Relaxed structures: Pnma Cr3C2(100) on Pm-3m Sr3SnO(100)

4 cells of Cr3C2(100) on 5 of Sr3SnO(100), with [001] along [012]; the film is strained by +2.8% and +0.8% in the plane and −1.3% along its normal. The learned potential PET-MAD placed the film on the substrate, for up to three pairs of terminations. DFT then relaxed up to 6 Å on each side of the interface, with the rest of the substrate held and the rest of the film rigid, and the same atoms of each slab alone.

The interface (64 C, 96 Cr, 15 O, 15 Sn and 45 Sr atoms), relaxed in r2SCAN+rVV10:
235
Lattice="5.1311 10.2621 0 -10.2621 5.1311 0 0 0 38.4" pbc="T T F"
Sr -0.008 2.56 6.832
Sr -7.704 5.125 6.823
Sr -2.573 5.125 6.823
Sr 2.558 5.125 6.823
Sr -5.139 7.691 6.832
Sr -0.008 7.691 6.832
Sr -2.573 10.256 6.823
Sr 2.558 10.256 6.823
Sr -5.139 12.822 6.832
Sr -0.008 12.822 6.832
O -2.569 2.559 6.997
O -7.7 7.69 6.997
O -2.569 7.69 6.997
O 2.562 7.69 6.997
O -2.569 12.821 6.997
Sn -0.002 0 9.325
Sn -5.133 5.131 9.325
Sn -0.002 5.131 9.325
Sn -5.133 10.262 9.325
Sn -0.002 10.262 9.325
Sr -2.568 2.562 9.429
Sr -7.699 7.693 9.429
Sr -2.569 7.693 9.429
Sr 2.563 7.693 9.429
Sr -2.568 12.824 9.429
Sr -5.131 2.565 12.004
O -2.566 2.565 12.004
Sr 0 2.565 12.004
Sr -7.697 5.131 12.004
Sr -2.566 5.131 12.004
Sr 2.566 5.131 12.004
O -7.697 7.697 12.004
Sr -5.131 7.697 12.004
O -2.566 7.697 12.004
Sr 0 7.697 12.004
O 2.566 7.697 12.004
Sr -2.565 10.262 12.004
Sr 2.566 10.262 12.004
Sr -5.131 12.828 12.004
O -2.565 12.828 12.004
Sn 0 0 14.57
Sr -2.566 2.565 14.57
Sn -5.131 5.131 14.57
Sn 0 5.131 14.57
Sr -7.697 7.697 14.57
Sr -2.566 7.697 14.57
Sr 2.566 7.697 14.57
Sn -5.131 10.262 14.57
Sn 0 10.262 14.57
Sr -2.565 12.828 14.57
Sr 2.557 5.142 16.982
O -7.677 7.718 17.014
Sr -0.072 7.676 17.034
O -2.58 2.497 17.077
Sr -0.039 2.525 17.113
Sr -5.131 2.594 17.055
Sr -7.673 5.109 17.143
O 2.533 7.647 17.116
Sr -5.038 7.735 17.082
O -2.56 7.757 17.067
Sr 2.51 10.174 17.099
Sr -2.537 10.321 17.134
Sr -2.565 5.157 17.242
O -2.558 12.851 17.168
Sr -5.127 12.859 17.394
Sn -5.049 5.256 19.486
Sr -7.557 7.767 19.453
Sr -2.748 2.272 19.632
Sn -0.214 4.883 19.594
Sn 0.098 10.174 19.565
Sr 2.107 7.318 19.753
Sn -5.247 10.42 19.875
Sr -2.38 8.165 19.959
Sr -2.247 12.821 20.043
Sn -9.998 5.234 20.055
Cr -4.31 6.829 21.701
Cr -1.107 3.196 21.845
Cr -3.862 4.415 21.82
Cr -6.383 5.663 21.833
Cr 1.132 4.662 21.915
Cr -1.375 5.935 21.874
Cr -8.976 7.035 21.913
Cr -6.438 8.611 21.978
C -0.491 7.916 22.223
Cr -0.967 10.036 22.249
Cr 1.418 8.744 22.311
C -5.596 10.434 22.308
Cr -3.721 11.181 22.283
Cr -6.13 12.465 22.253
C 2.142 6.7 22.352
C -2.908 9.379 22.463
Cr -0.896 0.688 22.614
Cr -8.608 4.526 22.613
Cr -3.474 1.966 22.714
Cr -5.957 3.252 22.733
C -1.77 11.753 22.884
C -4.348 12.965 22.938
C -3.02 6.019 23.011
C 3.323 9.104 22.951
C -0.424 4.762 23.102
C -5.591 7.258 23.113
C -8.108 8.589 23.082
C 0.783 10.446 23.07
Cr -2.142 7.838 23.328
Cr 0.462 6.564 23.368
Cr -4.616 9.069 23.432
Cr -7.269 10.416 23.419
Cr 0.202 2.848 23.609
Cr -2.345 4.133 23.567
Cr -4.92 5.379 23.647
Cr -7.494 6.693 23.582
C -1.794 2.06 23.657
C -4.317 3.369 23.733
C -6.954 4.61 23.68
C -9.523 5.872 23.685
Cr 2.37 10.296 24.225
Cr -2.816 12.856 24.171
Cr -5.381 14.141 24.163
Cr 2.638 7.694 24.292
Cr 0.05 8.976 24.349
Cr -2.465 10.319 24.323
Cr -5.068 11.533 24.346
Cr -0.264 11.605 24.262
C -0.953 6.95 24.93
C -3.533 8.154 24.943
C 1.593 5.631 24.97
C -6.07 9.495 24.971
Cr -0.37 4.924 25.105
Cr -2.918 6.184 25.066
Cr -5.495 7.461 25.106
Cr -8.05 8.762 25.114
Cr -0.57 1.263 25.316
Cr -3.14 2.551 25.324
Cr -5.72 3.828 25.344
Cr -8.294 5.125 25.313
C -2.236 4.366 25.637
C -7.372 6.93 25.644
C 0.331 3.094 25.66
C -4.799 5.644 25.659
C 1.6 8.832 25.67
C -0.97 10.125 25.69
C -3.528 11.415 25.671
C -6.098 12.689 25.666
Cr 0.695 7.027 26.038
Cr -1.882 8.316 26.016
Cr -4.413 9.59 26.033
Cr -7.004 10.874 26.048
Cr 3.484 9.383 26.258
Cr 0.917 10.663 26.265
Cr -1.664 11.965 26.266
Cr -4.224 13.238 26.253
C -2.242 1.141 26.383
C -4.809 2.421 26.389
C -7.388 3.721 26.401
C -9.946 4.988 26.395
Cr -1.212 3.21 26.932
Cr -3.777 4.493 26.932
Cr -6.343 5.775 26.932
Cr -8.908 7.058 26.932
Cr 1.086 4.602 27.088
Cr -1.479 5.885 27.088
Cr -4.045 7.167 27.088
Cr -6.61 8.45 27.088
C 2.09 6.61 27.607
C -0.476 7.892 27.607
C -3.041 9.175 27.607
C -5.607 10.458 27.607
Cr 1.505 8.647 27.695
Cr -1.061 9.93 27.695
Cr -3.626 11.212 27.695
Cr -6.192 12.495 27.695
Cr -0.832 0.765 27.965
Cr -3.398 2.048 27.965
Cr -5.963 3.33 27.965
Cr -8.529 4.613 27.965
C 3.389 9.205 28.269
C 0.824 10.488 28.269
C -1.742 11.771 28.269
C -4.307 13.053 28.269
C -0.434 4.762 28.465
C -3 6.044 28.465
C -5.565 7.327 28.465
C -8.131 8.61 28.465
Cr 0.454 6.547 28.753
Cr -2.111 7.83 28.753
Cr -4.677 9.113 28.753
Cr -7.242 10.395 28.753
Cr 0.241 2.909 28.943
Cr -2.324 4.192 28.943
Cr -4.89 5.475 28.943
Cr -7.455 6.757 28.943
C -1.724 2.185 29.034
C -4.289 3.467 29.034
C -6.855 4.75 29.034
C -9.42 6.033 29.034
Cr 2.378 10.393 29.619
Cr -0.187 11.676 29.619
Cr -2.753 12.959 29.619
Cr -5.318 14.242 29.619
Cr 2.674 7.781 29.739
Cr 0.109 9.064 29.739
Cr -2.457 10.347 29.739
Cr -5.023 11.63 29.739
C 1.621 5.674 30.418
C -0.944 6.956 30.418
C -3.51 8.239 30.418
C -6.076 9.522 30.418
Cr -0.399 4.837 30.488
Cr -2.964 6.119 30.488
Cr -5.53 7.402 30.488
Cr -8.095 8.685 30.488
Cr -0.57 1.288 30.628
Cr -3.135 2.571 30.628
Cr -5.701 3.854 30.628
Cr -8.266 5.137 30.628
C 0.31 3.055 30.87
C -2.255 4.338 30.87
C -4.821 5.62 30.87
C -7.387 6.903 30.87
C 1.637 8.909 31.013
C -0.928 10.192 31.013
C -3.494 11.475 31.013
C -6.059 12.758 31.013
Cr 0.77 7.179 31.179
Cr -1.795 8.462 31.179
Cr -4.361 9.744 31.179
Cr -6.926 11.027 31.179
C 2.825 11.288 31.464
C 0.26 12.571 31.464
C -2.306 13.854 31.464
C -4.872 15.136 31.464
Cr 3.491 9.413 31.607
Cr 0.926 10.695 31.607
Cr -1.64 11.978 31.607
Cr -4.205 13.261 31.607

The strained slab of Pnma Cr3C2(100) alone (64 C and 96 Cr atoms), relaxed in r2SCAN+rVV10:
160
Lattice="5.1311 10.2621 0 -10.2621 5.1311 0 0 0 23.04" pbc="T T F"
Cr -1.231 3.172 6.666
Cr -3.799 4.457 6.666
Cr 1.044 4.522 6.671
Cr -6.36 5.73 6.668
Cr -1.51 5.823 6.679
Cr -8.936 7.022 6.667
Cr -4.08 7.089 6.673
Cr -6.63 8.413 6.686
C 2.142 6.717 7.231
C -0.427 7.99 7.223
Cr 1.491 8.623 7.151
C -2.987 9.28 7.23
Cr -1.071 9.904 7.151
C -5.564 10.545 7.217
Cr -3.642 11.186 7.151
Cr -6.202 12.467 7.151
Cr -0.877 0.674 7.469
Cr -3.443 1.957 7.47
Cr -6.009 3.24 7.47
Cr -8.575 4.522 7.471
C 3.367 9.161 7.721
C 0.801 10.445 7.721
C -1.766 11.727 7.721
C -4.331 13.009 7.72
C -0.459 4.718 7.881
C -3.024 6.001 7.881
C -5.589 7.285 7.876
C -8.155 8.568 7.877
Cr 0.437 6.509 8.146
Cr -2.13 7.793 8.146
Cr -4.689 9.073 8.149
Cr -7.266 10.361 8.149
Cr 0.19 2.811 8.401
Cr -2.374 4.095 8.399
Cr -4.94 5.376 8.401
Cr -7.503 6.665 8.393
C -1.806 2.023 8.487
C -4.372 3.306 8.487
C -6.938 4.589 8.489
C -9.503 5.872 8.488
Cr 2.324 10.284 9.01
Cr -0.242 11.567 9.01
Cr -2.808 12.85 9.01
Cr -5.372 14.131 9.01
Cr 2.641 7.714 9.143
Cr 0.075 8.994 9.143
Cr -2.489 10.279 9.143
Cr -5.057 11.557 9.14
C 1.591 5.612 9.774
C -0.973 6.897 9.775
C -3.539 8.178 9.775
C -6.104 9.463 9.778
Cr -0.371 4.895 9.901
Cr -2.936 6.178 9.902
Cr -5.502 7.461 9.9
Cr -8.067 8.743 9.901
Cr -0.589 1.248 10.133
Cr -3.155 2.532 10.132
Cr -5.722 3.815 10.133
Cr -8.286 5.099 10.131
C 0.32 3.068 10.453
C -2.246 4.351 10.452
C -4.811 5.634 10.453
C -7.377 6.917 10.451
C 1.598 8.834 10.495
C -0.967 10.116 10.495
C -3.533 11.399 10.495
C -6.098 12.681 10.495
Cr 0.693 7.022 10.821
Cr -1.873 8.305 10.821
Cr -4.438 9.587 10.822
Cr -7.005 10.871 10.822
Cr 3.474 9.378 11.066
Cr 0.908 10.661 11.066
Cr -1.657 11.944 11.066
Cr -4.223 13.226 11.066
C -2.249 1.139 11.205
C -4.814 2.421 11.205
C -7.38 3.705 11.205
C -9.944 4.987 11.205
Cr -1.219 3.197 11.742
Cr -3.784 4.48 11.742
Cr -6.35 5.763 11.742
Cr -8.915 7.045 11.742
Cr 1.079 4.589 11.898
Cr -1.486 5.872 11.898
Cr -4.052 7.155 11.898
Cr -6.617 8.437 11.898
C 2.083 6.597 12.417
C -0.483 7.88 12.417
C -3.048 9.162 12.417
C -5.614 10.445 12.417
Cr 1.498 8.634 12.505
Cr -1.068 9.917 12.505
Cr -3.633 11.2 12.505
Cr -6.199 12.482 12.505
Cr -0.839 0.752 12.775
Cr -3.405 2.035 12.775
Cr -5.97 3.318 12.775
Cr -8.536 4.6 12.775
C 3.382 9.192 13.079
C 0.817 10.475 13.079
C -1.749 11.758 13.079
C -4.314 13.041 13.079
C -0.441 4.749 13.275
C -3.007 6.032 13.275
C -5.572 7.314 13.275
C -8.138 8.597 13.275
Cr 0.447 6.534 13.563
Cr -2.118 7.817 13.563
Cr -4.684 9.1 13.563
Cr -7.249 10.383 13.563
C -1.731 2.172 13.844
Cr 0.234 2.896 13.753
C -4.296 3.455 13.844
Cr -2.331 4.179 13.753
C -6.862 4.737 13.844
Cr -4.897 5.462 13.753
C -9.428 6.02 13.844
Cr -7.462 6.745 13.753
Cr 2.371 10.38 14.429
Cr -0.194 11.663 14.429
Cr -2.76 12.946 14.429
Cr -5.325 14.229 14.429
Cr 2.667 7.768 14.549
Cr 0.101 9.051 14.549
Cr -2.464 10.334 14.549
Cr -5.03 11.617 14.549
C 1.614 5.661 15.228
C -0.952 6.944 15.228
C -3.517 8.226 15.228
C -6.083 9.509 15.228
Cr -0.406 4.824 15.298
Cr -2.971 6.107 15.298
Cr -5.537 7.389 15.298
Cr -8.102 8.672 15.298
Cr -0.577 1.276 15.438
Cr -3.142 2.558 15.438
Cr -5.708 3.841 15.438
Cr -8.273 5.124 15.438
C 0.303 3.042 15.68
C -2.263 4.325 15.68
C -4.828 5.608 15.68
C -7.394 6.89 15.68
C 1.63 8.897 15.823
C -0.935 10.179 15.823
C -3.501 11.462 15.823
C -6.066 12.745 15.823
Cr 0.763 7.166 15.989
Cr -1.802 8.449 15.989
Cr -4.368 9.732 15.989
Cr -6.933 11.014 15.989
C 2.818 11.275 16.274
C 0.253 12.558 16.274
C -2.313 13.841 16.274
C -4.879 15.123 16.274
Cr 3.484 9.4 16.417
Cr 0.919 10.683 16.417
Cr -1.647 11.965 16.417
Cr -4.212 13.248 16.417

The interface (64 C, 96 Cr, 15 O, 15 Sn and 45 Sr atoms), relaxed in r2SCAN+rVV10:
235
Lattice="5.1311 10.2621 0 -10.2621 5.1311 0 0 0 38.4" pbc="T T F"
Sr -0.008 2.56 6.802
Sr -7.704 5.125 6.793
Sr -2.573 5.125 6.793
Sr 2.558 5.125 6.793
Sr -5.139 7.691 6.802
Sr -0.008 7.691 6.802
Sr -2.573 10.256 6.793
Sr 2.558 10.256 6.793
Sr -5.139 12.822 6.802
Sr -0.008 12.822 6.802
O -2.569 2.559 6.967
O -7.7 7.69 6.967
O -2.569 7.69 6.967
O 2.562 7.69 6.967
O -2.569 12.821 6.967
Sn -0.002 0 9.295
Sn -5.133 5.131 9.295
Sn -0.002 5.131 9.295
Sn -5.133 10.262 9.295
Sn -0.002 10.262 9.295
Sr -2.568 2.562 9.399
Sr -7.699 7.693 9.399
Sr -2.569 7.693 9.399
Sr 2.563 7.693 9.399
Sr -2.568 12.824 9.399
Sr -5.131 2.565 11.974
O -2.566 2.565 11.974
Sr 0 2.565 11.974
Sr -7.697 5.131 11.974
Sr -2.566 5.131 11.974
Sr 2.566 5.131 11.974
O -7.697 7.697 11.974
Sr -5.131 7.697 11.974
O -2.566 7.697 11.974
Sr 0 7.697 11.974
O 2.566 7.697 11.974
Sr -2.565 10.262 11.974
Sr 2.566 10.262 11.974
Sr -5.131 12.828 11.974
O -2.565 12.828 11.974
Sn 0 0 14.54
Sr -2.566 2.565 14.54
Sn -5.131 5.131 14.54
Sn 0 5.131 14.54
Sr -7.697 7.697 14.54
Sr -2.566 7.697 14.54
Sr 2.566 7.697 14.54
Sn -5.131 10.262 14.54
Sn 0 10.262 14.54
Sr -2.565 12.828 14.54
Sr -5.169 7.734 16.94
Sr 2.526 10.275 16.933
Sr -5.105 12.841 16.861
O 2.605 7.753 17.048
O -2.553 12.796 17
O -2.564 2.545 17.128
Sr -2.625 5.101 17.11
O -2.625 7.621 17.129
O -7.668 7.729 17.07
Sr -2.551 10.136 17.085
Sr -0.023 12.776 17.105
Sr 0.078 2.585 17.21
Sr -7.641 5.16 17.188
Sr 2.543 5.191 17.163
Sr -0.029 7.579 17.433
Sn -5.215 10.38 19.243
Sr -2.736 12.543 19.49
Sr 3.053 8.274 19.629
Sn 0.037 10.067 19.605
Sr -2.529 2.483 19.735
Sn -9.902 5.347 19.678
Sn -5.253 4.797 19.776
Sr -3.187 7.376 19.941
Sr -7.285 7.885 19.953
Sn -0.095 5.081 20.096
Cr 0.782 7.488 21.456
Cr -6.68 11.248 21.549
Cr -1.446 8.885 21.64
Cr -4.18 10.12 21.625
Cr -3.962 13.969 21.94
C 1.914 9.38 22.001
Cr 3.942 10.195 21.953
Cr 1.215 11.26 21.961
C -3.227 12.005 22.044
Cr -1.178 12.795 21.984
C -5.825 13.189 21.983
C -0.643 10.693 22.053
Cr -3.791 4.616 22.242
Cr -6.22 5.76 22.242
Cr -1.018 3.372 22.299
Cr -9.003 7.105 22.283
C -3.259 8.621 22.484
C -2.002 1.595 22.574
C 1.875 6.143 22.55
C -0.714 7.389 22.64
C -5.818 9.94 22.627
C -4.538 2.842 22.682
C -7.188 4.101 22.712
C -9.739 5.361 22.793
C -7.152 7.353 22.813
Cr 0.008 5.534 23.04
Cr 2.756 7.951 23.005
Cr -2.594 6.819 23.138
Cr -5.156 8.063 23.074
Cr 0.27 9.202 23.136
Cr -7.728 9.349 23.093
Cr -2.324 10.562 23.062
Cr -4.921 11.798 23.086
C -2.075 4.713 23.188
C 0.58 3.468 23.308
C -4.604 6.012 23.259
Cr -2.998 2.733 23.819
Cr -0.489 1.491 23.927
Cr -5.572 4.046 23.926
Cr -8.15 5.276 23.905
Cr 2.396 10.39 23.966
Cr -0.163 11.656 24.001
Cr -2.742 12.913 23.971
Cr -5.339 14.174 24.006
Cr 1.944 6.24 24.618
C 1.346 8.245 24.603
Cr -3.187 8.822 24.593
C -1.221 9.539 24.648
Cr -5.765 10.077 24.638
C -3.801 10.812 24.633
C -6.359 12.111 24.606
Cr -0.63 7.521 24.658
Cr -0.828 3.939 24.896
Cr -3.384 5.192 24.891
Cr -5.921 6.456 24.903
Cr -8.571 7.781 24.906
C 0.075 5.707 25.148
C -2.504 6.988 25.147
C -5.07 8.255 25.117
C -7.636 9.543 25.141
C 3.915 10.224 25.306
C 1.37 11.513 25.289
C -1.206 12.789 25.305
C -3.777 14.062 25.293
Cr 3.005 8.395 25.659
Cr 0.46 9.679 25.683
Cr -2.12 10.963 25.673
Cr -4.691 12.24 25.675
Cr -1.905 1.8 25.883
Cr -4.443 3.066 25.884
Cr -7.035 4.356 25.889
Cr -9.595 5.631 25.887
C -7.613 6.38 25.904
C 0.073 2.536 25.966
C -2.482 3.815 25.969
C -5.046 5.092 25.966
Cr 1.117 4.603 26.537
Cr -1.448 5.886 26.537
Cr -4.014 7.169 26.537
Cr -6.579 8.451 26.537
Cr 0.839 7.25 26.656
Cr -1.726 8.533 26.656
Cr -4.292 9.816 26.656
Cr -6.857 11.098 26.656
C 1.856 9.289 27.212
C -0.71 10.572 27.212
C -3.275 11.855 27.212
C -5.841 13.137 27.212
Cr 3.838 10.047 27.3
Cr 1.272 11.33 27.3
Cr -1.293 12.613 27.3
Cr -3.859 13.896 27.3
Cr -1.07 3.436 27.539
Cr -3.635 4.719 27.539
Cr -6.201 6.002 27.539
Cr -8.766 7.285 27.539
C -1.978 1.618 27.863
C -4.544 2.9 27.863
C -7.109 4.183 27.863
C -9.675 5.466 27.863
C 1.902 6.166 28.074
C -0.663 7.449 28.074
C -3.229 8.732 28.074
C -5.794 10.015 28.074
Cr 2.789 7.947 28.338
Cr 0.224 9.23 28.338
Cr -2.342 10.513 28.338
Cr -4.907 11.796 28.338
C 0.624 3.611 28.564
C -1.942 4.894 28.564
Cr 0.014 5.602 28.558
C -4.507 6.177 28.564
Cr -2.551 6.885 28.558
C -7.073 7.46 28.564
Cr -5.117 8.168 28.558
Cr -7.682 9.451 28.558
Cr -0.439 1.494 29.236
Cr -3.004 2.777 29.236
Cr -5.57 4.06 29.236
Cr -8.135 5.342 29.236
Cr 2.445 10.466 29.346
Cr -0.121 11.749 29.346
Cr -2.686 13.032 29.346
Cr -5.252 14.315 29.346
Cr -0.837 3.898 30.112
Cr -3.403 5.181 30.112
Cr 1.946 6.262 30.093
Cr -5.968 6.463 30.112
Cr -0.62 7.544 30.093
Cr -8.534 7.746 30.112
C 1.337 8.252 30.05
Cr -3.186 8.827 30.093
C -1.228 9.535 30.05
Cr -5.751 10.11 30.093
C -3.794 10.818 30.05
C -6.359 12.101 30.05
C 3.975 10.313 30.623
C 1.409 11.596 30.623
C -1.156 12.878 30.623
C -3.722 14.161 30.623
C 0.058 5.694 30.684
C -2.508 6.977 30.684
C -5.074 8.26 30.684
Cr 3.093 8.555 30.736
C -7.639 9.542 30.684
Cr 0.528 9.838 30.736
Cr -2.038 11.121 30.736
Cr -4.604 12.404 30.736
Cr -1.873 1.824 31.212
C 0.067 2.499 31.176
Cr -4.439 3.107 31.212
C -2.499 3.782 31.176
Cr -7.004 4.39 31.212
C -5.064 5.064 31.176
Cr -9.57 5.672 31.212
C -7.63 6.347 31.176
Cr 0.925 4.225 31.62
Cr -1.64 5.508 31.62
Cr -4.206 6.79 31.62
Cr -6.771 8.073 31.62

The strained slab of Pnma Cr3C2(100) alone (64 C and 96 Cr atoms), relaxed in r2SCAN+rVV10:
160
Lattice="5.1311 10.2621 0 -10.2621 5.1311 0 0 0 24" pbc="T T F"
Cr 1.033 7.608 7.004
Cr -1.532 8.891 7.004
Cr -4.098 10.173 7.004
Cr -6.664 11.456 7.004
C 1.896 9.334 7.449
Cr 3.829 9.992 7.384
C -0.67 10.617 7.449
Cr 1.263 11.275 7.384
C -3.235 11.9 7.449
Cr -1.303 12.558 7.384
C -5.801 13.182 7.449
Cr -3.868 13.841 7.384
Cr -1.151 3.239 7.763
Cr -3.717 4.522 7.763
Cr -6.282 5.805 7.763
Cr -8.848 7.087 7.763
C 1.879 6.093 7.935
C -0.686 7.376 7.935
C -3.252 8.659 7.935
C -5.817 9.941 7.935
C -2.018 1.506 8.015
C -4.584 2.789 8.015
C -7.149 4.072 8.015
C -9.715 5.354 8.015
C 0.574 3.482 8.538
C -1.992 4.765 8.538
Cr -0.009 5.523 8.496
C -4.557 6.048 8.538
Cr -2.575 6.805 8.496
C -7.123 7.331 8.538
Cr 2.787 7.908 8.54
Cr -5.141 8.088 8.496
Cr 0.221 9.191 8.54
Cr -7.706 9.371 8.496
Cr -2.344 10.474 8.54
Cr -4.91 11.757 8.54
Cr -0.476 1.385 9.285
Cr -3.041 2.667 9.285
Cr -5.607 3.95 9.285
Cr -8.172 5.233 9.285
Cr 2.397 10.337 9.363
Cr -0.168 11.62 9.363
Cr -2.734 12.903 9.363
Cr -5.299 14.185 9.363
Cr 1.932 6.197 10.037
Cr -0.634 7.48 10.037
Cr -3.199 8.763 10.037
Cr -5.765 10.045 10.037
C 1.327 8.195 10.059
C -1.239 9.477 10.059
C -3.805 10.76 10.059
C -6.37 12.043 10.059
Cr -0.832 3.878 10.295
Cr -3.397 5.161 10.295
Cr -5.963 6.444 10.295
Cr -8.528 7.727 10.295
C 0.056 5.653 10.541
C -2.51 6.936 10.541
C -5.075 8.219 10.541
C -7.641 9.501 10.541
C 3.926 10.187 10.711
C 1.36 11.47 10.711
C -1.205 12.753 10.711
C -3.771 14.036 10.711
Cr 3.018 8.371 11.086
Cr 0.453 9.654 11.086
Cr -2.113 10.937 11.086
Cr -4.679 12.22 11.086
Cr -1.895 1.753 11.278
C 0.085 2.504 11.34
Cr -4.46 3.036 11.278
C -2.481 3.787 11.34
Cr -7.026 4.319 11.278
C -5.046 5.07 11.34
Cr -9.591 5.602 11.278
C -7.612 6.353 11.34
Cr 1.118 4.571 11.94
Cr -1.448 5.854 11.94
Cr -4.013 7.137 11.94
Cr -6.579 8.42 11.94
Cr 0.84 7.218 12.059
Cr -1.725 8.501 12.059
Cr -4.291 9.784 12.059
Cr -6.856 11.067 12.059
C 1.857 9.257 12.614
C -0.709 10.54 12.614
C -3.274 11.823 12.614
C -5.84 13.105 12.614
Cr 3.838 10.015 12.703
Cr 1.273 11.298 12.703
Cr -1.293 12.581 12.703
Cr -3.858 13.864 12.703
Cr -1.069 3.404 12.942
Cr -3.635 4.687 12.942
Cr -6.2 5.97 12.942
Cr -8.766 7.253 12.942
C -1.977 1.586 13.265
C -4.543 2.869 13.265
C -7.109 4.151 13.265
C -9.674 5.434 13.265
C 1.903 6.134 13.477
C -0.663 7.417 13.477
C -3.228 8.7 13.477
C -5.794 9.983 13.477
Cr 2.79 7.915 13.741
Cr 0.224 9.198 13.741
Cr -2.341 10.481 13.741
Cr -4.907 11.764 13.741
C 0.624 3.58 13.967
C -1.941 4.862 13.967
Cr 0.015 5.57 13.961
C -4.507 6.145 13.967
Cr -2.55 6.853 13.961
C -7.072 7.428 13.967
Cr -5.116 8.136 13.961
Cr -7.681 9.419 13.961
Cr -0.438 1.462 14.639
Cr -3.004 2.745 14.639
Cr -5.569 4.028 14.639
Cr -8.135 5.31 14.639
Cr 2.446 10.434 14.749
Cr -0.12 11.717 14.749
Cr -2.686 13 14.749
Cr -5.251 14.283 14.749
Cr -0.836 3.866 15.515
Cr -3.402 5.149 15.515
Cr 1.946 6.23 15.496
Cr -5.967 6.432 15.515
Cr -0.619 7.512 15.496
Cr -8.533 7.714 15.515
C 1.338 8.22 15.453
Cr -3.185 8.795 15.496
C -1.227 9.503 15.453
Cr -5.75 10.078 15.496
C -3.793 10.786 15.453
C -6.359 12.069 15.453
C 3.975 10.281 16.026
C 1.41 11.564 16.026
C -1.156 12.846 16.026
C -3.721 14.129 16.026
C 0.058 5.662 16.087
C -2.507 6.945 16.087
C -5.073 8.228 16.087
Cr 3.094 8.523 16.139
C -7.638 9.511 16.087
Cr 0.528 9.806 16.139
Cr -2.037 11.089 16.139
Cr -4.603 12.372 16.139
Cr -1.873 1.792 16.614
C 0.067 2.467 16.578
Cr -4.438 3.075 16.614
C -2.498 3.75 16.578
Cr -7.004 4.358 16.614
C -5.064 5.032 16.578
Cr -9.569 5.641 16.614
C -7.629 6.315 16.578
Cr 0.926 4.193 17.023
Cr -1.64 5.476 17.023
Cr -4.205 6.759 17.023
Cr -6.771 8.041 17.023
